Relaxed structures: InAs/In0.25Al0.75Sb on Al0.8125Ga0.1875Sb(001)

Each layer is strained to the substrate's lattice, and an alloy is one quasirandom cell.

Bulk In0.25Al0.75Sb, strained in its (001) plane (12 Al, 4 In and 16 Sb atoms), relaxed in r2SCAN+rVV10:
32
Lattice="8.7031 0 0 0 8.7031 0 0 0 12.697" pbc="T T T"
Al 4.395 4.368 0.772
Al 8.655 4.372 0.772
Al 4.404 8.685 0.771
In 8.654 8.683 0.772
Sb 2.172 4.352 2.225
Sb 2.261 -0.001 2.303
Sb 6.525 4.363 2.402
Sb 6.443 8.696 2.481
In 2.186 2.197 3.992
Al 6.515 2.194 3.993
In 2.187 6.506 3.992
Al 6.515 6.512 3.988
Sb 4.434 2.185 5.648
Sb 8.62 2.177 5.629
Sb 4.445 6.518 5.63
Sb 8.61 6.527 5.611
Al 4.388 4.362 7.164
Al 8.662 4.363 7.162
Al 4.39 8.691 7.166
Al 8.664 8.692 7.164
Sb 2.183 4.433 8.637
Sb 6.515 4.351 8.749
Sb 2.176 8.621 8.657
Sb 6.527 0 8.768
In 2.196 2.186 10.297
Al 6.51 2.187 10.295
Al 2.195 6.515 10.292
Al 6.513 6.516 10.296
Sb 8.696 6.444 11.803
Sb 8.609 2.26 11.882
Sb 4.366 6.526 11.88
Sb 4.449 2.174 11.959

A superlattice of the two layers (17 Al, 24 As, 31 In and 24 Sb atoms), relaxed in r2SCAN:
96
Lattice="8.7031 0 0 0 8.7031 0 0 0 37.0695" pbc="T T T"
In 4.371 0.004 0.767
In 8.681 0.004 0.758
In 4.372 4.348 0.805
In 8.681 4.348 0.765
As 2.172 0.003 2.244
As 6.529 0.002 2.295
As 2.165 4.349 2.259
As 6.537 4.35 2.312
In 2.172 2.173 3.768
In 6.53 2.172 3.798
In 2.172 6.53 3.764
In 6.53 6.531 3.795
As 0.008 2.174 5.284
As 4.343 2.175 5.279
As 0.008 6.529 5.282
As 4.343 6.528 5.277
In 0.004 0 6.782
In 4.348 0 6.781
In 0.004 4.352 6.782
In 4.347 4.352 6.781
As 2.175 0 8.281
As 6.528 0 8.277
As 2.175 4.351 8.285
As 6.528 4.351 8.281
In 2.173 2.173 9.78
In 6.53 2.173 9.783
In 2.173 6.53 9.78
In 6.53 6.53 9.783
As 0.003 2.172 11.29
As 4.348 2.165 11.276
As 0.003 6.531 11.289
As 4.349 6.537 11.275
In 0.007 -0.001 12.8
In 4.346 -0.001 12.793
In 0.007 4.352 12.786
In 4.346 4.351 12.753
As 6.509 4.351 14.247
As 2.179 0 14.321
As 6.525 0 14.29
As 2.195 4.351 14.28
In 2.198 2.194 15.807
In 6.508 2.194 15.765
In 2.198 6.509 15.806
In 6.508 6.508 15.761
As 4.376 2.179 17.345
As 8.682 2.273 17.258
As 8.681 6.429 17.259
As 4.378 6.525 17.348
Al 4.392 0 18.628
Al 4.386 4.351 18.638
Al 8.664 4.351 18.621
In 8.662 0.001 18.651
Sb 2.169 4.35 20.086
Sb 2.268 0.002 20.172
Sb 6.529 4.343 20.242
Sb 6.433 0.01 20.328
In 2.187 2.202 21.848
Al 6.513 2.197 21.846
In 2.188 6.502 21.843
Al 6.514 6.508 21.809
Sb 8.602 6.526 23.443
Sb 4.435 2.186 23.497
Sb 8.618 2.177 23.475
Sb 4.454 6.517 23.465
Al 4.39 4.365 25.001
Al 8.66 4.366 24.997
Al 4.392 8.689 25.001
Al 8.662 8.689 24.997
Sb 2.182 4.435 26.467
Sb 2.176 8.62 26.484
Sb 6.528 0 26.597
Sb 6.516 4.352 26.581
In 2.196 2.185 28.123
Al 6.511 2.187 28.119
Al 2.194 6.516 28.116
Al 6.514 6.517 28.12
Sb 8.695 6.445 29.621
Sb 8.607 2.258 29.706
Sb 4.367 6.527 29.696
Sb 4.453 2.173 29.78
Al 4.397 4.371 31.279
Al 8.652 4.375 31.281
Al 4.406 8.681 31.282
In 8.651 8.68 31.29
Sb 2.173 4.355 32.72
Sb 2.265 8.7 32.807
Sb 6.523 4.372 32.91
Sb 6.439 8.687 32.998
In 2.19 2.202 34.484
Al 6.511 2.198 34.486
In 2.191 6.502 34.492
Al 6.511 6.508 34.518
Sb 4.436 2.197 36.119
Sb 8.618 2.18 36.084
Sb 4.429 6.507 36.135
Sb 8.625 6.524 36.099
